Relaxed structures from a DFT study of interstitial H in amorphous InGaZnO4 (cooled at 270 K/ps)

They can include metastable forms and reference structures, such as a clean host or a free molecule. Learned potentials proposed many of the starting structures, and made any amorphous part.

A periodic cell (Ga24HIn24O96Zn24, charge +1), relaxed in r2SCAN:
169
Lattice="13.0612 0 0 0 13.0612 0 0 0 13.0612" pbc="T T T"
In 2.177 12.258 0.022
Ga 1.274 2.61 0.234
O 2.17 4.295 0.17
O 9.566 6.055 0.326
O 10.638 0.019 0.371
Ga 6.531 3.956 0.525
O 10.753 10.094 0.485
O 12.571 1.887 0.557
In 7.613 7.032 0.559
O 3.434 10.757 0.61
Ga 11.712 11.615 0.644
O 8.53 8.906 0.851
In 11.494 6.139 1.104
O 5.813 8.402 1.16
O 7.743 12.159 1.221
In 6.947 10.227 1.606
O 5.16 4.114 1.725
O 7.892 3.85 1.782
O 11.898 7.997 1.809
In 5.708 0.053 1.94
Ga 11.511 1.048 1.898
O 1.712 2.7 2.115
O 2.201 12.667 2.067
In 3.166 4.418 2.175
O 11.416 4.432 2.198
In 10.064 9.142 2.279
O 3.415 8.384 2.435
O 12.096 12.305 2.356
Zn 9.642 3.638 2.525
Zn 8.626 0.025 2.623
O 4.364 1.482 2.614
O 9.826 1.595 2.569
O 6.953 6.654 2.622
O 5.349 11.175 2.573
In 3.348 10.504 2.704
Ga 2.596 1.254 2.801
O 1.416 5.439 2.771
Ga 5.165 7.589 2.766
O 1.147 10.148 2.766
Zn 6.659 4.783 2.996
Ga 12.943 8.881 3.041
In 0.099 3.81 3.143
O 8.238 10.041 3.312
O 6.955 0.681 3.511
O 12.328 1.825 3.478
O 4.226 6.117 3.455
In 0.806 12.048 3.525
In 2.307 7.053 3.87
O 9.562 7.759 3.869
Zn 7.703 8.021 3.906
O 11.469 9.756 3.852
Zn 4.927 2.546 4.151
O 5.852 8.597 4.179
O 3.309 3.642 4.343
O 0.429 7.746 4.329
O 1.726 0.845 4.392
O 9.428 12.528 4.365
Zn 11.074 11.568 4.524
O 9.679 3.661 4.642
O 2.941 11.403 4.63
In 9.793 1.514 4.748
O 6.226 4.01 4.702
Ga 13.043 1.499 5.238
Ga 10.439 8.67 5.196
In 8.107 10.914 5.217
O 12.665 12.527 5.195
Ga 6.573 0.629 5.312
O 0.084 3.575 5.273
In 4.622 5.273 5.392
O 4.826 1.156 5.553
Zn 7.965 3.764 5.608
O 2.5 5.884 5.746
O 2.813 8.483 5.691
O 7.988 1.721 5.933
Zn 11.221 3.841 5.925
O 9.996 10.334 5.915
In 3.024 0.2 6.012
Ga 5.675 8.636 6.006
In 2.071 3.794 6.092
Zn 12.976 8.066 6.116
Ga 3.055 10.237 6.063
O 11.321 1.734 6.191
O 11.18 7.423 6.235
O 6.812 12.119 6.238
O 7.48 9.082 6.337
O 5.454 6.884 6.503
O 1.525 1.647 6.736
O 4.751 10.059 6.764
Zn 0.038 11.692 6.875
Ga 2.539 7.212 7.025
O 4.145 4.091 7.119
O 12.417 9.859 7.136
O 1.972 11.426 7.082
O 7.737 4.487 7.37
O 10.712 4.658 7.598
O 0.854 7.468 7.685
Zn 10.595 10.869 7.746
Zn 5.636 11.524 7.701
Zn 5.98 3.885 7.841
Zn 7.963 1.35 7.9
Zn 10.783 6.659 7.904
O 4.022 12.841 7.993
O 1.403 4.119 8.138
Ga 8.081 8.73 8.07
O 11.856 12.361 8.201
In 10.956 1.226 8.292
O 6.226 2.023 8.271
Zn 5.554 6.758 8.449
O 9.019 7.21 8.441
O 9.173 12.993 8.351
Ga 1.259 2.147 8.55
O 3.528 6.784 8.509
Ga 9.115 4.337 8.568
Zn 12.513 4.464 8.749
In 0.46 9.236 8.732
O 9.095 10.119 8.694
Ga 4.662 1.343 8.782
O 12.515 2.535 8.764
O 9.311 2.518 8.945
O 6.474 8.383 9.046
In 3.267 4.654 9.071
O 2.515 9.48 9.213
In 2.452 11.675 9.164
O 3.183 2.455 9.299
O 5.43 5.029 9.43
O 1.397 0.52 9.536
O 11.795 6.076 9.531
O 6.259 11.474 9.522
In 8.314 11.746 9.775
Zn 12.684 12.754 10.022
O 0.496 11.016 10.068
O 8.634 5.046 10.283
Zn 8.926 7.044 10.349
In 2.833 7.712 10.281
O 4.958 0.887 10.561
O 2.154 5.745 10.627
O 11.357 0.899 10.698
O 0.026 8.492 10.655
Zn 9.379 1.774 10.778
Zn 6.671 4.781 10.832
Zn 2.864 1.195 10.858
Ga 6.248 8.736 10.858
Ga 11.947 7.098 11.015
O 3.098 11.956 11.13
O 8.005 0.492 11.245
O 4.618 7.889 11.316
In 5.163 11.868 11.314
O 10.387 7.978 11.352
O 0.363 3.285 11.598
O 7.798 8.054 11.573
Ga 0.616 9.965 11.592
O 8.994 10.943 11.559
Ga 6.373 1.31 11.717
Ga 11.877 2.239 11.9
Ga 1.098 4.995 11.917
O 6.671 3.048 11.981
O 10.22 3.025 11.976
Zn 9.42 4.691 12.107
O 5.879 10.116 12.082
O 2.039 8.742 12.253
Ga 9.449 9.318 12.253
O 12.744 6.141 12.419
O 2.258 1.213 12.633
O 6.707 5.52 12.611
H 1.54 8.085 12.766
O 0.285 11.265 12.827
Zn 8.925 12.478 12.758
O 5.561 0.187 12.933
In 4.196 9 13.051

A periodic cell (Ga24HIn24O96Zn24, charge +1), relaxed in HSE06:
169
Lattice="13.0612 0 0 0 13.0612 0 0 0 13.0612" pbc="T T T"
In 2.173 12.256 0.016
Ga 1.27 2.611 0.233
O 2.154 4.301 0.181
O 9.564 6.048 0.334
O 10.633 0.006 0.384
Ga 6.526 3.966 0.535
O 10.742 10.094 0.502
O 12.565 1.895 0.56
In 7.614 7.037 0.558
O 3.365 10.719 0.62
Ga 11.712 11.608 0.647
O 8.519 8.906 0.867
In 11.487 6.139 1.096
O 5.784 8.447 1.171
O 7.741 12.132 1.243
O 5.139 4.124 1.71
In 6.951 10.221 1.686
O 7.878 3.857 1.795
O 11.895 7.982 1.821
In 5.698 0.047 1.931
Ga 11.514 1.045 1.896
O 1.718 2.703 2.112
O 2.192 12.673 2.054
In 3.16 4.42 2.179
O 11.425 4.451 2.208
In 10.065 9.121 2.277
O 12.101 12.308 2.352
Zn 9.639 3.641 2.537
O 3.396 8.387 2.518
O 5.315 11.18 2.544
Zn 8.621 0.031 2.631
O 4.364 1.474 2.609
O 9.838 1.592 2.586
O 6.932 6.67 2.596
In 3.326 10.491 2.708
Ga 2.596 1.252 2.791
O 1.427 5.429 2.791
Ga 5.145 7.608 2.774
O 1.128 10.159 2.78
Zn 6.624 4.798 2.987
Ga 12.939 8.879 3.044
In 0.102 3.81 3.137
O 8.253 10.03 3.343
O 6.941 0.668 3.496
O 12.351 1.827 3.463
O 4.232 6.116 3.461
In 0.806 12.06 3.511
O 11.457 9.747 3.841
In 2.305 7.044 3.886
O 9.566 7.748 3.865
Zn 7.706 7.994 3.9
Zn 4.912 2.54 4.159
O 5.867 8.595 4.181
O 0.44 7.76 4.332
O 1.735 0.835 4.383
O 3.307 3.645 4.351
O 9.431 12.528 4.375
Zn 11.081 11.566 4.515
O 9.673 3.648 4.65
O 2.947 11.399 4.635
O 6.215 4.021 4.699
In 9.785 1.509 4.755
Ga 13.048 1.499 5.219
Ga 10.441 8.663 5.183
In 8.134 10.905 5.237
O 12.678 12.52 5.186
Ga 6.574 0.613 5.295
O 0.091 3.569 5.261
In 4.616 5.275 5.39
O 4.827 1.13 5.538
Zn 7.951 3.757 5.606
O 2.798 8.488 5.719
O 2.501 5.886 5.75
O 7.981 1.709 5.921
Zn 11.22 3.834 5.921
O 10.013 10.323 5.915
In 3.026 0.195 6.003
Ga 5.688 8.639 6.005
In 2.068 3.8 6.084
Zn 12.984 8.063 6.125
Ga 3.063 10.237 6.065
O 11.322 1.727 6.174
O 11.185 7.44 6.238
O 6.823 12.107 6.213
O 7.488 9.081 6.346
O 5.446 6.889 6.492
O 1.54 1.648 6.716
O 4.759 10.057 6.758
Zn 0.05 11.696 6.876
Ga 2.54 7.208 7.032
O 4.143 4.107 7.113
O 1.987 11.421 7.093
O 12.437 9.862 7.169
O 7.738 4.474 7.374
O 10.713 4.66 7.598
O 0.863 7.472 7.694
Zn 5.64 11.536 7.682
Zn 10.631 10.828 7.753
Zn 7.967 1.367 7.899
Zn 5.975 3.878 7.85
Zn 10.78 6.657 7.899
O 4.019 12.845 7.994
O 1.411 4.111 8.126
Ga 8.087 8.735 8.075
O 11.856 12.37 8.193
In 10.962 1.227 8.276
O 6.216 2.015 8.257
Zn 5.549 6.751 8.433
O 9.176 13.021 8.388
Ga 1.268 2.142 8.527
O 3.524 6.775 8.513
O 9.029 7.226 8.454
Ga 9.116 4.336 8.569
O 12.525 2.524 8.738
Zn 12.512 4.459 8.749
In 0.485 9.228 8.745
O 9.095 10.131 8.686
Ga 4.661 1.341 8.786
O 9.331 2.525 8.936
O 6.48 8.373 9.043
In 3.266 4.649 9.061
In 2.453 11.674 9.169
O 3.186 2.46 9.292
O 2.517 9.469 9.255
O 5.422 5.026 9.431
O 1.412 0.524 9.518
O 11.798 6.078 9.538
O 6.286 11.537 9.496
In 8.331 11.749 9.775
Zn 12.696 12.768 10.002
O 0.518 11.026 10.063
O 8.626 5.046 10.279
In 2.855 7.691 10.288
Zn 8.925 7.045 10.358
O 4.965 0.912 10.568
O 2.159 5.737 10.627
O 11.377 0.913 10.702
O 13.033 8.529 10.651
Zn 9.407 1.756 10.765
Zn 6.657 4.776 10.842
Ga 6.242 8.709 10.846
Zn 2.861 1.198 10.854
Ga 11.94 7.107 11.015
O 3.114 11.972 11.125
O 8.014 0.501 11.263
O 4.624 7.857 11.329
In 5.178 11.898 11.267
O 10.375 7.967 11.38
O 0.355 3.299 11.612
O 7.787 8.056 11.584
Ga 0.622 9.971 11.58
O 8.993 10.936 11.554
Ga 6.385 1.315 11.728
Ga 11.875 2.249 11.908
Ga 1.097 5.003 11.924
O 10.221 3.026 11.971
O 6.647 3.052 12
O 5.83 10.121 11.993
Zn 9.406 4.685 12.105
O 2.038 8.74 12.215
Ga 9.442 9.319 12.266
O 12.74 6.149 12.418
O 2.234 1.205 12.623
O 6.723 5.522 12.619
H 1.559 8.106 12.765
O 0.281 11.264 12.818
Zn 8.913 12.461 12.771
O 5.583 0.169 12.925
In 4.223 9.047 13.004

A periodic cell (Ga24HIn24O96Zn24, charge -1), relaxed in r2SCAN:
169
Lattice="13.0612 0 0 0 13.0612 0 0 0 13.0612" pbc="T T T"
In 2.176 12.246 0.047
Ga 1.247 2.608 0.235
O 2.105 4.306 0.209
O 9.532 6.061 0.305
O 10.725 13.025 0.273
O 12.535 1.928 0.546
Ga 6.517 3.942 0.507
In 7.591 7.056 0.529
O 10.751 10.111 0.479
Ga 11.85 11.556 0.52
O 3.565 10.839 0.605
O 8.522 8.922 0.837
In 11.464 6.164 1.056
O 5.781 8.42 1.148
O 7.745 12.138 1.193
In 6.903 10.228 1.577
O 5.127 4.124 1.686
Ga 11.506 0.992 1.841
O 7.855 3.803 1.781
In 5.679 0.048 1.93
O 11.857 7.982 1.857
O 1.668 2.701 2.124
O 2.241 12.636 2.112
In 3.132 4.436 2.184
O 11.374 4.447 2.151
O 12.197 12.307 2.224
In 10.051 9.188 2.268
O 9.807 1.539 2.498
Zn 9.625 3.604 2.47
O 3.429 8.431 2.495
O 4.34 1.494 2.593
O 6.942 6.647 2.584
Zn 8.599 13.031 2.63
O 1.144 10.173 2.729
In 3.341 10.55 2.708
O 5.365 11.194 2.66
Ga 2.57 1.26 2.787
O 1.391 5.457 2.811
Ga 5.155 7.604 2.757
Zn 6.624 4.786 2.964
Ga 12.946 8.903 3.014
In 0.043 3.819 3.103
O 8.21 10.044 3.291
O 4.228 6.114 3.433
O 6.937 0.683 3.49
O 12.252 1.821 3.472
In 0.771 12.044 3.54
O 9.551 7.753 3.83
O 11.459 9.769 3.845
In 2.322 7.088 3.87
Zn 7.702 8.003 3.881
Zn 4.902 2.552 4.13
O 5.875 8.557 4.184
O 3.297 3.659 4.327
O 1.665 0.876 4.358
O 0.497 7.879 4.369
O 9.408 12.507 4.368
O 9.646 3.643 4.587
In 9.81 1.501 4.691
O 6.208 4.003 4.673
O 2.863 11.371 4.729
Zn 11.033 11.527 4.664
Ga 13.015 1.528 5.224
O -0.001 3.656 5.214
Ga 10.43 8.643 5.163
In 8.05 10.872 5.211
O 12.615 12.503 5.187
Ga 6.56 0.622 5.294
In 4.608 5.265 5.38
O 4.8 1.142 5.51
Zn 7.945 3.734 5.577
O 3.093 8.373 5.634
O 2.488 5.89 5.74
O 7.987 1.706 5.899
Zn 11.176 3.871 5.886
O 9.939 10.282 5.907
In 2.972 0.283 5.991
Ga 5.636 8.579 6.003
In 1.989 3.874 6.062
Zn 12.95 8.173 6.137
Ga 3.089 10.145 6.091
O 11.299 1.754 6.167
O 11.198 7.387 6.171
O 6.791 12.119 6.228
O 7.456 9.043 6.325
O 5.461 6.831 6.539
O 1.483 1.882 6.66
O 4.801 10.041 6.778
Zn 0.148 11.679 6.903
H 1.513 12.674 6.876
Ga 2.596 7.211 7.022
O 4.117 4.111 7.112
O 12.339 9.869 7.169
O 7.708 4.462 7.338
O 1.91 10.531 7.444
O 10.669 4.686 7.555
O 0.919 7.544 7.624
Zn 5.617 11.524 7.71
Zn 5.947 3.879 7.824
Zn 10.631 10.796 7.758
Zn 7.934 1.368 7.881
Zn 10.783 6.688 7.865
O 3.963 12.797 7.996
Ga 8.054 8.736 8.063
O 11.824 12.367 8.145
O 6.162 1.99 8.172
O 1.367 4.183 8.156
In 10.94 1.224 8.264
O 9.022 7.229 8.419
O 9.135 13.03 8.371
Ga 1.215 2.195 8.518
Ga 9.091 4.355 8.537
Zn 5.504 6.782 8.502
O 3.492 6.848 8.587
O 12.466 2.579 8.721
Zn 12.486 4.503 8.733
In 0.593 9.29 8.712
O 9.062 10.139 8.665
Ga 4.629 1.31 8.788
O 9.286 2.54 8.919
In 3.25 4.654 9.061
O 6.472 8.386 9.059
In 2.392 11.704 9.174
O 3.163 2.445 9.285
O 5.418 5.01 9.42
O 1.331 0.574 9.506
O 11.758 6.106 9.494
O 6.241 11.52 9.525
In 8.295 11.753 9.771
O 2.482 9.578 9.921
O 0.451 11.035 10.036
Zn 12.626 12.71 10
O 8.619 5.067 10.251
Zn 8.97 7.062 10.331
In 2.826 7.607 10.528
O 4.986 0.899 10.552
O 2.162 5.627 10.644
O 0.17 8.421 10.59
O 11.338 0.92 10.652
Zn 9.377 1.773 10.742
Zn 6.657 4.796 10.822
Zn 2.795 1.192 10.857
Ga 6.237 8.69 10.887
Ga 12.005 7.152 10.967
O 3.07 12.126 11.121
O 8.03 0.489 11.259
O 10.424 7.998 11.331
In 5.113 11.854 11.325
O 4.738 7.713 11.373
Ga 1.088 9.83 11.477
O 8.993 10.932 11.538
O 0.371 3.25 11.573
O 7.833 8.057 11.563
Ga 6.39 1.293 11.707
Ga 11.866 2.242 11.869
O 10.21 3.038 11.943
Ga 1.053 4.982 11.929
O 6.666 3.04 11.963
Zn 9.414 4.709 12.069
O 5.833 10.094 12.056
Ga 9.475 9.32 12.243
O 12.632 6.044 12.35
O 2.153 8.547 12.385
O 6.735 5.502 12.602
O 2.256 1.222 12.673
O 0.415 11.15 12.732
Zn 8.98 12.449 12.758
O 5.568 0.188 12.931
In 4.088 8.944 13.05

A periodic cell (Ga24HIn24O96Zn24, charge -1), relaxed in HSE06:
169
Lattice="13.0612 0 0 0 13.0612 0 0 0 13.0612" pbc="T T T"
In 2.171 12.24 0.039
Ga 1.245 2.61 0.232
O 2.099 4.309 0.214
O 9.534 6.059 0.309
O 10.717 13.011 0.291
O 12.531 1.929 0.549
Ga 6.514 3.949 0.516
In 7.593 7.062 0.527
O 10.745 10.104 0.494
Ga 11.846 11.55 0.528
O 3.527 10.826 0.622
O 8.515 8.922 0.853
In 11.46 6.163 1.047
O 5.76 8.462 1.156
O 7.743 12.11 1.216
O 5.111 4.134 1.673
In 6.91 10.22 1.662
Ga 11.511 0.99 1.844
O 7.847 3.814 1.791
In 5.665 0.038 1.924
O 11.857 7.967 1.866
O 1.675 2.708 2.117
O 2.222 12.646 2.095
In 3.129 4.441 2.185
O 11.385 4.464 2.16
O 12.195 12.308 2.227
In 10.055 9.161 2.267
O 9.821 1.538 2.522
Zn 9.625 3.607 2.487
O 3.413 8.433 2.55
O 4.337 1.483 2.59
O 6.925 6.663 2.561
Zn 8.593 13.043 2.637
O 1.129 10.181 2.741
In 3.324 10.538 2.71
O 5.34 11.199 2.653
Ga 2.567 1.259 2.772
O 1.404 5.451 2.822
Ga 5.139 7.622 2.759
Zn 6.593 4.8 2.955
Ga 12.945 8.899 3.017
In 0.05 3.825 3.099
O 8.227 10.032 3.323
O 4.232 6.118 3.438
O 6.922 0.671 3.478
O 12.282 1.828 3.458
In 0.773 12.055 3.527
O 9.554 7.745 3.832
O 11.448 9.757 3.835
In 2.322 7.081 3.884
Zn 7.703 7.976 3.88
Zn 4.886 2.547 4.137
O 5.885 8.555 4.183
O 1.676 0.869 4.348
O 3.295 3.668 4.329
O 0.507 7.886 4.369
O 9.41 12.51 4.378
O 9.64 3.63 4.599
Zn 11.039 11.525 4.644
In 9.8 1.496 4.705
O 6.197 4.014 4.669
O 2.87 11.362 4.728
Ga 13.022 1.532 5.209
O 0.003 3.661 5.203
Ga 10.432 8.64 5.154
In 8.076 10.865 5.232
O 12.628 12.496 5.175
Ga 6.557 0.606 5.28
In 4.601 5.269 5.378
O 4.799 1.122 5.502
Zn 7.928 3.728 5.577
O 2.487 5.89 5.743
O 3.081 8.373 5.654
O 7.977 1.694 5.89
Zn 11.177 3.868 5.883
O 9.956 10.277 5.905
In 2.973 0.274 5.972
Ga 5.644 8.584 5.999
In 1.988 3.879 6.053
Zn 12.957 8.164 6.144
Ga 3.091 10.145 6.094
O 11.301 1.746 6.153
O 11.2 7.4 6.175
O 6.802 12.108 6.209
O 7.462 9.043 6.331
O 5.457 6.836 6.525
O 1.487 1.891 6.636
O 4.805 10.04 6.771
Zn 0.147 11.681 6.898
H 1.544 12.691 6.882
Ga 2.597 7.207 7.028
O 4.118 4.128 7.106
O 12.354 9.865 7.19
O 7.71 4.446 7.345
O 1.917 10.551 7.446
O 10.67 4.686 7.558
O 0.929 7.554 7.632
Zn 5.619 11.531 7.696
Zn 5.941 3.867 7.835
Zn 10.649 10.779 7.764
Zn 7.941 1.379 7.88
Zn 10.778 6.683 7.865
O 3.968 12.797 8.004
O 1.377 4.175 8.146
Ga 8.057 8.739 8.066
O 11.825 12.377 8.143
O 6.158 1.98 8.176
In 10.949 1.227 8.255
O 9.031 7.247 8.431
O 9.143 13.051 8.408
Ga 1.226 2.192 8.493
Ga 9.093 4.351 8.539
Zn 5.497 6.77 8.484
O 3.49 6.833 8.588
O 12.478 2.569 8.701
Zn 12.491 4.498 8.734
In 0.612 9.294 8.715
O 9.055 10.152 8.655
Ga 4.629 1.305 8.795
O 9.305 2.542 8.913
In 3.248 4.651 9.055
O 6.477 8.371 9.054
In 2.397 11.706 9.172
O 3.17 2.45 9.276
O 5.409 5.003 9.421
O 1.35 0.579 9.488
O 11.766 6.108 9.5
O 6.264 11.569 9.507
In 8.307 11.754 9.774
O 2.474 9.549 9.9
O 0.482 11.048 10.033
Zn 12.646 12.726 9.983
O 8.611 5.067 10.247
Zn 8.965 7.064 10.339
In 2.842 7.597 10.529
O 4.986 0.915 10.564
O 2.163 5.627 10.644
O 0.123 8.461 10.59
O 11.359 0.931 10.659
Zn 9.401 1.754 10.733
Zn 6.642 4.787 10.831
Zn 2.793 1.193 10.851
Ga 6.226 8.663 10.873
Ga 12 7.161 10.967
O 3.081 12.115 11.115
O 8.032 0.497 11.276
In 5.124 11.876 11.288
O 4.74 7.68 11.379
O 10.413 7.99 11.352
Ga 1.083 9.829 11.47
O 8.99 10.925 11.536
O 0.358 3.27 11.593
O 7.82 8.062 11.573
Ga 6.396 1.293 11.72
Ga 11.862 2.253 11.88
O 10.207 3.038 11.942
Ga 1.057 4.993 11.937
O 6.64 3.039 11.982
O 5.761 10.085 11.971
Zn 9.394 4.702 12.072
Ga 9.47 9.321 12.255
O 12.64 6.064 12.355
O 2.171 8.561 12.361
O 6.761 5.499 12.608
O 2.23 1.212 12.66
O 0.409 11.153 12.728
Zn 8.966 12.432 12.771
O 5.587 0.166 12.928
In 4.106 8.98 13.007

A periodic cell (Ga24HIn24O96Zn24, charge -1), relaxed in r2SCAN:
169
Lattice="13.0612 0 0 0 13.0612 0 0 0 13.0612" pbc="T T T"
In 2.184 12.232 0.019
Ga 1.285 2.578 0.223
O 2.124 4.294 0.193
O 9.36 5.951 0.186
O 10.633 12.964 0.349
O 12.586 1.784 0.52
In 7.488 7.009 0.474
O 10.788 9.908 0.458
Ga 6.473 3.963 0.552
Ga 11.676 11.469 0.63
O 3.446 10.802 0.746
O 8.461 8.869 0.815
H 1.161 8.37 1.053
O 5.688 8.445 1.15
In 11.278 6.297 1.166
O 7.744 12.116 1.209
O 0.225 8.458 1.287
In 6.97 10.178 1.658
Ga 11.48 0.981 1.834
O 7.834 3.841 1.809
O 5.114 4.029 1.782
In 5.723 0.031 1.925
O 2.121 12.737 2.047
O 1.69 2.696 2.115
O 11.371 4.406 2.089
In 10.129 8.649 2.148
In 3.127 4.432 2.195
O 11.993 12.2 2.364
O 9.822 1.567 2.517
Zn 9.62 3.627 2.463
O 6.872 6.682 2.572
O 3.332 8.428 2.606
O 5.419 11.178 2.627
Zn 8.623 13.056 2.597
O 4.373 1.426 2.656
Ga 2.602 1.279 2.814
Ga 5.079 7.619 2.766
In 3.414 10.552 2.848
O 1.397 5.395 2.855
Zn 6.617 4.825 3.001
Ga 0.087 9.017 3.028
In 0.022 3.798 3.081
O 8.247 9.92 3.328
O 12.342 1.738 3.435
O 1.317 10.307 3.385
O 6.972 0.698 3.485
O 4.191 6.104 3.458
In 0.714 12.235 3.487
O 11.449 9.591 3.635
In 2.254 7.042 3.925
Zn 7.648 7.998 3.91
O 9.474 7.591 3.965
Zn 4.947 2.557 4.142
O 5.798 8.57 4.212
O 0.338 7.72 4.277
Zn 11.068 11.457 4.311
O 9.434 12.49 4.319
O 1.743 0.853 4.416
O 3.306 3.624 4.368
O 9.679 3.618 4.604
In 9.812 1.471 4.712
O 6.22 4.034 4.708
O 3.354 11.499 4.782
Ga 10.45 8.588 5.119
Ga 13.029 1.504 5.249
O 0.058 3.546 5.231
In 8.138 10.861 5.181
O 12.578 12.54 5.186
Ga 6.589 0.602 5.285
In 4.595 5.275 5.409
O 4.884 1.214 5.594
Zn 7.966 3.728 5.575
O 2.486 5.903 5.794
O 2.69 8.523 5.763
O 10.075 10.288 5.796
O 8.011 1.686 5.911
Zn 11.195 3.828 5.907
In 3.087 0.207 6.024
Ga 5.692 8.61 6.045
In 2.045 3.796 6.09
Zn 13.01 8.11 6.092
Ga 3.097 10.254 6.114
O 11.308 1.738 6.186
O 11.214 7.437 6.247
O 6.829 12.076 6.187
O 7.508 9.047 6.32
O 5.43 6.864 6.54
O 1.521 1.646 6.736
Zn 0.056 11.683 6.822
O 4.766 9.974 6.877
O 4.12 4.093 7.139
Ga 2.49 7.241 7.094
O 12.462 9.848 7.145
O 1.977 11.476 7.061
O 7.734 4.448 7.337
O 10.707 4.646 7.574
O 0.774 7.42 7.703
Zn 10.663 10.77 7.654
Zn 5.655 11.512 7.668
Zn 5.965 3.905 7.84
Zn 7.967 1.365 7.886
Zn 10.822 6.65 7.899
Ga 8.111 8.676 8.046
O 4.055 12.829 8.012
O 1.381 4.098 8.134
O 11.864 12.31 8.184
In 10.978 1.178 8.278
O 6.239 2.044 8.282
O 9.17 13.003 8.347
O 9.034 7.157 8.433
Ga 9.106 4.324 8.542
Zn 5.483 6.773 8.499
Ga 1.254 2.11 8.554
O 3.474 6.779 8.569
O 9.135 10.092 8.608
Zn 12.506 4.444 8.75
Ga 4.676 1.345 8.778
O 12.512 2.509 8.774
In 0.421 9.184 8.795
O 9.338 2.506 8.919
O 6.494 8.378 8.998
In 3.225 4.653 9.101
O 2.512 9.435 9.061
In 2.429 11.599 9.171
O 3.165 2.425 9.297
O 5.405 5.013 9.438
O 1.379 0.464 9.524
O 11.761 6.031 9.54
O 6.312 11.499 9.477
In 8.366 11.696 9.73
Zn 12.683 12.626 10.024
O 0.516 10.92 10.16
O 8.587 4.994 10.257
Zn 8.923 6.974 10.35
In 2.771 7.729 10.37
O 5.002 0.927 10.562
O 2.092 5.709 10.649
O 11.376 0.817 10.665
Zn 9.406 1.692 10.721
O 0.047 8.397 10.706
Zn 2.853 1.14 10.838
Ga 6.23 8.724 10.805
Zn 6.633 4.799 10.868
Ga 11.927 7.036 11.05
O 3.14 11.99 11.114
O 8.016 0.455 11.237
O 4.662 7.841 11.25
O 10.362 7.947 11.299
In 5.213 11.911 11.252
O 7.767 8.023 11.527
O 9.015 10.894 11.526
O 0.394 3.22 11.589
Ga 6.416 1.329 11.724
Ga 0.698 9.82 11.732
Ga 11.92 2.166 11.851
O 10.253 2.919 11.929
O 6.75 3.054 12.018
Ga 1.023 4.993 11.957
O 5.847 10.128 11.998
Zn 9.454 4.565 12.05
O 2.212 8.841 12.113
Ga 9.435 9.26 12.239
O 12.554 5.966 12.427
O 2.298 1.197 12.631
O 6.402 5.533 12.635
Zn 8.901 12.42 12.735
O 5.594 0.197 12.924
In 4.142 9.083 12.944
O 0.293 11.229 12.871
